Relaxed structures from a DFT study of SiMe2Cl2 adsorbed on hydroxylated anatase TiO2(001), with 4.7 terminal OH per nm²

They can include metastable forms and reference structures, such as a clean host or a free molecule. Learned potentials proposed many of the starting structures, and made any amorphous part.

A slab (C2Cl2H18O78SiTi36), relaxed in r2SCAN+rVV10 with the first 63 atoms held:
137
Lattice="11.3252 0 0 0 11.3252 0 0 0 33" pbc="T T F"
H 8.209 0.358 5
H 1.219 0.565 5.51
H 5.074 3.08 5.616
O 7.602 0.597 5.709
H 11.316 2.146 5.725
O 0.296 0.587 5.818
O 3.492 0.589 5.821
H 3.692 1.567 5.768
H 7.426 2.144 5.76
O 11.254 3.138 5.788
O 4.137 3.077 5.883
O 7.269 3.125 5.881
O 0.017 5.879 6.621
O 3.733 5.895 6.627
O 7.56 5.909 6.598
O 11.28 9.149 6.622
O 3.805 9.166 6.598
O 7.571 9.197 6.658
Ti 11.31 4.165 7.205
Ti 3.755 10.856 7.22
Ti 7.536 10.867 7.233
Ti 3.772 4.221 7.28
Ti 7.527 4.213 7.252
Ti 11.322 10.812 7.269
Ti -0.001 7.499 7.414
Ti 3.772 7.538 7.405
Ti 7.549 7.511 7.417
O 9.453 11.131 7.65
O 5.666 11.151 7.643
O 1.909 3.917 7.657
O 9.411 4.004 7.693
O 5.644 4.198 7.778
O 5.663 7.532 7.775
O 9.434 7.519 7.785
O 1.884 7.566 7.78
O 1.871 10.9 7.752
O 3.765 3.738 9.233
O 7.541 3.722 9.218
O 11.323 3.737 9.187
O 7.551 11.246 9.197
O 11.315 11.25 9.237
O 3.781 11.277 9.204
O 3.774 7.502 9.328
O 7.546 7.479 9.333
O 11.324 7.494 9.337
Ti 1.874 3.714 9.639
Ti 9.431 3.734 9.633
Ti 5.655 11.305 9.639
Ti 9.438 11.298 9.65
Ti 5.659 3.75 9.663
Ti 1.887 7.501 9.727
Ti 5.658 7.518 9.728
Ti 9.437 7.51 9.728
Ti 1.89 11.271 9.658
O 1.877 1.839 10.058
O 5.665 1.846 10.059
O 9.434 1.844 10.06
O 1.883 5.615 10.093
O 5.657 5.631 10.125
O 9.435 5.617 10.103
O 1.894 9.389 10.119
O 5.66 9.404 10.093
O 9.427 9.398 10.096
O 5.642 11.276 11.599
O 1.926 3.743 11.653
O 5.663 3.731 11.696
O 9.392 3.749 11.669
O 1.91 7.495 11.678
O 5.662 7.52 11.701
O 9.395 7.503 11.669
O 1.843 11.285 11.675
O 9.464 11.289 11.652
Ti 5.648 9.414 12.041
Ti 9.447 9.419 12.037
Ti 5.652 1.82 12.072
Ti 1.866 1.869 12.094
Ti 9.449 1.88 12.09
Ti 1.937 5.607 12.086
Ti 5.676 5.587 12.116
Ti 9.396 5.62 12.104
Ti 1.831 9.408 12.054
O 11.317 1.931 12.429
O 11.306 9.303 12.437
O 3.744 9.435 12.449
O 7.541 9.434 12.442
O 3.772 1.821 12.501
O 7.537 1.802 12.48
O 0.012 5.609 12.53
O 3.793 5.645 12.542
O 7.547 5.627 12.58
O 5.662 1.393 13.961
O 1.833 9.251 14.031
O 9.442 9.261 13.99
O 5.643 9.445 13.998
O 9.392 1.782 14.054
O 1.905 1.861 14.057
O 1.896 5.84 14.061
O 5.657 5.769 14.118
O 9.472 5.955 14.058
Ti 3.742 9.414 14.34
Ti 7.549 1.393 14.438
Ti 0.02 5.718 14.425
Ti 7.539 9.391 14.353
Ti 11.289 9.458 14.422
O 0.035 11.228 14.431
Ti 3.777 1.428 14.475
Ti 0.01 1.706 14.499
Ti 3.813 6.067 14.516
Ti 7.568 6.063 14.569
O 11.146 3.839 14.707
O 3.799 7.74 15.118
O 7.641 11.045 15.098
O 3.64 11.055 15.099
O 7.496 7.762 15.171
O 0.015 7.529 15.343
H 10.982 3.735 15.662
O 7.156 2.527 15.835
O 4.116 2.481 15.867
H 3.953 3.464 15.974
H 7.561 4.045 16.018
O 3.657 4.998 16.006
O 7.69 5.036 15.989
H 6.208 2.522 16.072
O 11.28 1.853 16.32
H 2.805 5.071 16.475
Cl 10.787 9.866 16.813
H 11.212 1.079 16.892
Cl 0.621 5.306 16.968
Si 0.03 7.579 17.022
H 2.465 7.791 17.215
H 8.924 7.477 17.279
C 9.77 7.262 17.935
C 1.627 7.97 17.894
H 1.678 8.998 18.245
H 9.678 6.239 18.291
H 1.747 7.295 18.743
H 9.707 7.948 18.782

A slab (C2Cl2H18O78SiTi36), relaxed in r2SCAN+rVV10 with the first 63 atoms held:
137
Lattice="11.3252 0 0 0 11.3252 0 0 0 33" pbc="T T F"
H 8.209 0.358 5
H 1.219 0.565 5.51
H 5.074 3.08 5.616
O 7.602 0.597 5.709
H 11.316 2.146 5.725
O 0.296 0.587 5.818
O 3.492 0.589 5.821
H 3.692 1.567 5.768
H 7.426 2.144 5.76
O 11.254 3.138 5.788
O 4.137 3.077 5.883
O 7.269 3.125 5.881
O 0.017 5.879 6.621
O 3.733 5.895 6.627
O 7.56 5.909 6.598
O 11.28 9.149 6.622
O 3.805 9.166 6.598
O 7.571 9.197 6.658
Ti 11.31 4.165 7.205
Ti 3.755 10.856 7.22
Ti 7.536 10.867 7.233
Ti 3.772 4.221 7.28
Ti 7.527 4.213 7.252
Ti 11.322 10.812 7.269
Ti -0.001 7.499 7.414
Ti 3.772 7.538 7.405
Ti 7.549 7.511 7.417
O 9.453 11.131 7.65
O 5.666 11.151 7.643
O 1.909 3.917 7.657
O 9.411 4.004 7.693
O 5.644 4.198 7.778
O 5.663 7.532 7.775
O 9.434 7.519 7.785
O 1.884 7.566 7.78
O 1.871 10.9 7.752
O 3.765 3.738 9.233
O 7.541 3.722 9.218
O 11.323 3.737 9.187
O 7.551 11.246 9.197
O 11.315 11.25 9.237
O 3.781 11.277 9.204
O 3.774 7.502 9.328
O 7.546 7.479 9.333
O 11.324 7.494 9.337
Ti 1.874 3.714 9.639
Ti 9.431 3.734 9.633
Ti 5.655 11.305 9.639
Ti 9.438 11.298 9.65
Ti 5.659 3.75 9.663
Ti 1.887 7.501 9.727
Ti 5.658 7.518 9.728
Ti 9.437 7.51 9.728
Ti 1.89 11.271 9.658
O 1.877 1.839 10.058
O 5.665 1.846 10.059
O 9.434 1.844 10.06
O 1.883 5.615 10.093
O 5.657 5.631 10.125
O 9.435 5.617 10.103
O 1.894 9.389 10.119
O 5.66 9.404 10.093
O 9.427 9.398 10.096
O 5.643 11.276 11.599
O 1.925 3.743 11.653
O 5.664 3.731 11.696
O 9.392 3.749 11.669
O 1.91 7.495 11.678
O 5.661 7.52 11.701
O 9.397 7.503 11.669
O 1.844 11.285 11.675
O 9.463 11.289 11.652
Ti 5.649 9.414 12.041
Ti 9.445 9.42 12.037
Ti 5.652 1.82 12.072
Ti 1.866 1.869 12.095
Ti 9.45 1.88 12.091
Ti 1.936 5.607 12.086
Ti 5.676 5.587 12.116
Ti 9.398 5.62 12.105
Ti 1.833 9.408 12.053
O 11.317 1.929 12.43
O 11.306 9.305 12.437
O 3.744 9.436 12.449
O 7.54 9.432 12.443
O 3.773 1.822 12.5
O 7.538 1.802 12.48
O 0.012 5.608 12.531
O 3.792 5.643 12.542
O 7.547 5.629 12.578
O 5.663 1.389 13.96
O 1.833 9.249 14.031
O 9.441 9.264 13.988
O 5.644 9.444 13.999
O 9.392 1.78 14.055
O 1.906 1.859 14.057
O 1.895 5.847 14.06
O 5.656 5.772 14.116
O 9.472 5.952 14.059
Ti 3.743 9.413 14.341
Ti 7.548 1.391 14.438
Ti 0.02 5.718 14.429
Ti 7.54 9.389 14.355
Ti 11.289 9.454 14.417
O 0.038 11.226 14.436
Ti 3.778 1.427 14.474
Ti 0.01 1.702 14.5
Ti 3.812 6.068 14.516
Ti 7.566 6.064 14.566
O 11.154 3.839 14.707
O 3.8 7.74 15.119
O 7.642 11.044 15.1
O 3.64 11.054 15.1
O 7.501 7.76 15.171
O 0.007 7.535 15.343
H 11.011 3.733 15.666
O 7.153 2.526 15.834
O 4.119 2.482 15.866
H 3.948 3.463 15.971
H 7.558 4.042 16.016
O 3.655 4.997 16.003
O 7.684 5.034 15.986
H 6.204 2.521 16.067
O 11.285 1.856 16.32
H 2.808 5.074 16.479
Cl 10.776 9.863 16.814
H 11.229 1.089 16.901
Cl 0.624 5.31 16.966
Si 0.019 7.596 17.023
H 2.452 7.832 17.193
H 9.175 6.479 17.361
C 9.797 7.157 17.95
C 1.621 7.984 17.886
H 9.204 8.03 18.213
H 1.665 9.005 18.259
H 1.763 7.292 18.718
H 10.073 6.623 18.862

A slab (C2Cl2H18O78SiTi36), relaxed in r2SCAN+rVV10 with the first 63 atoms held:
137
Lattice="11.3252 0 0 0 11.3252 0 0 0 33" pbc="T T F"
H 8.209 0.358 5
H 1.219 0.565 5.51
H 5.074 3.08 5.616
O 7.602 0.597 5.709
H 11.316 2.146 5.725
O 0.296 0.587 5.818
O 3.492 0.589 5.821
H 3.692 1.567 5.768
H 7.426 2.144 5.76
O 11.254 3.138 5.788
O 4.137 3.077 5.883
O 7.269 3.125 5.881
O 0.017 5.879 6.621
O 3.733 5.895 6.627
O 7.56 5.909 6.598
O 11.28 9.149 6.622
O 3.805 9.166 6.598
O 7.571 9.197 6.658
Ti 11.31 4.165 7.205
Ti 3.755 10.856 7.22
Ti 7.536 10.867 7.233
Ti 3.772 4.221 7.28
Ti 7.527 4.213 7.252
Ti 11.322 10.812 7.269
Ti -0.001 7.499 7.414
Ti 3.772 7.538 7.405
Ti 7.549 7.511 7.417
O 9.453 11.131 7.65
O 5.666 11.151 7.643
O 1.909 3.917 7.657
O 9.411 4.004 7.693
O 5.644 4.198 7.778
O 5.663 7.532 7.775
O 9.434 7.519 7.785
O 1.884 7.566 7.78
O 1.871 10.9 7.752
O 3.765 3.738 9.233
O 7.541 3.722 9.218
O 11.323 3.737 9.187
O 7.551 11.246 9.197
O 11.315 11.25 9.237
O 3.781 11.277 9.204
O 3.774 7.502 9.328
O 7.546 7.479 9.333
O 11.324 7.494 9.337
Ti 1.874 3.714 9.639
Ti 9.431 3.734 9.633
Ti 5.655 11.305 9.639
Ti 9.438 11.298 9.65
Ti 5.659 3.75 9.663
Ti 1.887 7.501 9.727
Ti 5.658 7.518 9.728
Ti 9.437 7.51 9.728
Ti 1.89 11.271 9.658
O 1.877 1.839 10.058
O 5.665 1.846 10.059
O 9.434 1.844 10.06
O 1.883 5.615 10.093
O 5.657 5.631 10.125
O 9.435 5.617 10.103
O 1.894 9.389 10.119
O 5.66 9.404 10.093
O 9.427 9.398 10.096
O 5.642 11.276 11.599
O 1.927 3.743 11.653
O 5.663 3.731 11.696
O 9.391 3.749 11.669
O 1.909 7.495 11.678
O 5.662 7.52 11.7
O 9.396 7.503 11.669
O 1.843 11.285 11.675
O 9.464 11.29 11.652
Ti 5.649 9.414 12.041
Ti 9.446 9.42 12.037
Ti 5.651 1.819 12.073
Ti 1.866 1.868 12.095
Ti 9.449 1.88 12.091
Ti 1.938 5.606 12.086
Ti 5.676 5.588 12.116
Ti 9.396 5.62 12.104
Ti 1.831 9.408 12.054
O 11.317 1.933 12.43
O 11.305 9.304 12.436
O 3.744 9.434 12.448
O 7.541 9.433 12.443
O 3.772 1.82 12.501
O 7.537 1.801 12.48
O 0.012 5.608 12.53
O 3.793 5.646 12.542
O 7.547 5.628 12.579
O 5.662 1.387 13.96
O 1.832 9.253 14.031
O 9.442 9.263 13.989
O 5.644 9.443 13.999
O 9.392 1.784 14.055
O 1.905 1.859 14.058
O 1.896 5.841 14.06
O 5.656 5.773 14.117
O 9.472 5.951 14.059
Ti 3.743 9.411 14.34
Ti 7.548 1.392 14.438
Ti 0.02 5.718 14.424
Ti 7.54 9.389 14.355
Ti 11.288 9.46 14.418
O 0.034 11.229 14.429
Ti 3.778 1.424 14.476
Ti 0.01 1.707 14.5
Ti 3.812 6.069 14.517
Ti 7.566 6.064 14.567
O 11.153 3.841 14.714
O 3.795 7.74 15.12
O 7.643 11.045 15.1
O 3.639 11.051 15.102
O 7.502 7.76 15.171
O 0.014 7.53 15.338
H 11.006 3.736 15.672
O 7.151 2.528 15.833
O 4.119 2.478 15.867
H 3.951 3.46 15.97
H 7.556 4.043 16.017
O 3.658 4.991 16.001
O 7.686 5.035 15.988
H 6.202 2.521 16.067
O 11.283 1.85 16.32
H 2.807 5.066 16.472
Cl 10.784 9.868 16.812
H 11.226 1.078 16.895
Cl 0.635 5.314 16.975
Si 0.046 7.588 17.016
H 2.204 8.754 17.205
H 9.198 6.494 17.386
C 1.627 8.097 17.858
C 9.834 7.165 17.968
H 2.255 7.256 18.144
H 9.253 8.044 18.24
H 1.377 8.674 18.751
H 10.119 6.628 18.875

A slab (C2Cl2H18O78SiTi36), relaxed in r2SCAN+rVV10 with the first 63 atoms held:
137
Lattice="11.3252 0 0 0 11.3252 0 0 0 33" pbc="T T F"
H 8.209 0.358 5
H 1.219 0.565 5.51
H 5.074 3.08 5.616
O 7.602 0.597 5.709
H 11.316 2.146 5.725
O 0.296 0.587 5.818
O 3.492 0.589 5.821
H 3.692 1.567 5.768
H 7.426 2.144 5.76
O 11.254 3.138 5.788
O 4.137 3.077 5.883
O 7.269 3.125 5.881
O 0.017 5.879 6.621
O 3.733 5.895 6.627
O 7.56 5.909 6.598
O 11.28 9.149 6.622
O 3.805 9.166 6.598
O 7.571 9.197 6.658
Ti 11.31 4.165 7.205
Ti 3.755 10.856 7.22
Ti 7.536 10.867 7.233
Ti 3.772 4.221 7.28
Ti 7.527 4.213 7.252
Ti 11.322 10.812 7.269
Ti -0.001 7.499 7.414
Ti 3.772 7.538 7.405
Ti 7.549 7.511 7.417
O 9.453 11.131 7.65
O 5.666 11.151 7.643
O 1.909 3.917 7.657
O 9.411 4.004 7.693
O 5.644 4.198 7.778
O 5.663 7.532 7.775
O 9.434 7.519 7.785
O 1.884 7.566 7.78
O 1.871 10.9 7.752
O 3.765 3.738 9.233
O 7.541 3.722 9.218
O 11.323 3.737 9.187
O 7.551 11.246 9.197
O 11.315 11.25 9.237
O 3.781 11.277 9.204
O 3.774 7.502 9.328
O 7.546 7.479 9.333
O 11.324 7.494 9.337
Ti 1.874 3.714 9.639
Ti 9.431 3.734 9.633
Ti 5.655 11.305 9.639
Ti 9.438 11.298 9.65
Ti 5.659 3.75 9.663
Ti 1.887 7.501 9.727
Ti 5.658 7.518 9.728
Ti 9.437 7.51 9.728
Ti 1.89 11.271 9.658
O 1.877 1.839 10.058
O 5.665 1.846 10.059
O 9.434 1.844 10.06
O 1.883 5.615 10.093
O 5.657 5.631 10.125
O 9.435 5.617 10.103
O 1.894 9.389 10.119
O 5.66 9.404 10.093
O 9.427 9.398 10.096
O 5.648 11.286 11.605
O 9.443 11.295 11.638
O 1.874 3.722 11.672
O 5.666 3.723 11.694
O 9.426 3.726 11.678
O 1.889 7.51 11.672
O 5.658 7.517 11.698
O 9.425 7.508 11.686
O 1.879 11.293 11.656
Ti 1.888 9.412 12.038
Ti 5.656 9.409 12.03
Ti 9.426 9.415 12.028
Ti 5.654 1.829 12.082
Ti 1.885 1.859 12.109
Ti 9.432 1.867 12.097
Ti 1.88 5.609 12.097
Ti 5.666 5.588 12.126
Ti 9.429 5.601 12.125
O 3.77 9.414 12.438
O 7.543 9.41 12.425
O 11.321 9.374 12.423
O 3.766 1.844 12.53
O 7.552 1.815 12.509
O 3.776 5.616 12.533
O 11.321 5.595 12.54
O 11.314 1.826 12.551
O 7.539 5.618 12.577
O 5.668 1.427 13.976
O 1.892 6.022 13.996
O 1.878 9.422 13.993
O 9.434 9.428 13.975
O 5.659 9.466 13.983
O 1.886 1.686 14.081
O 9.412 1.705 14.089
O 5.63 5.795 14.117
O 9.45 5.872 14.066
Ti 7.542 9.403 14.349
Ti 11.318 9.395 14.332
Ti 3.772 9.428 14.359
Ti 3.788 1.412 14.512
Ti 7.541 1.388 14.48
Ti 11.321 1.439 14.523
Ti 0.006 6.079 14.508
Ti 3.769 6.097 14.485
Ti 7.555 6.057 14.562
O 3.797 7.776 15.124
O 7.534 7.776 15.133
O 11.305 7.787 15.143
O 7.592 11.051 15.142
O 11.307 11.093 15.091
O 3.73 11.054 15.168
O 4.064 2.489 15.894
O 7.187 2.509 15.892
O 0.216 5.009 15.9
O 3.425 4.97 15.907
O 11.306 2.457 16.049
H 3.855 3.466 15.968
H 0.073 4.032 16.048
O 7.617 5.054 15.996
H 7.552 4.063 16.057
H 6.252 2.504 16.167
H 2.492 4.967 16.181
H 9.543 10.23 16.767
H 1.667 10.296 16.838
H 11.246 2.017 16.915
H 9.711 8.553 17.342
H 1.521 8.613 17.4
C 9.681 9.601 17.648
C 1.509 9.661 17.711
H 8.819 9.746 18.301
H 2.337 9.826 18.402
Si 11.231 10.065 18.538
Cl 11.179 0.804 18.859
Cl 11.213 9.195 20.396
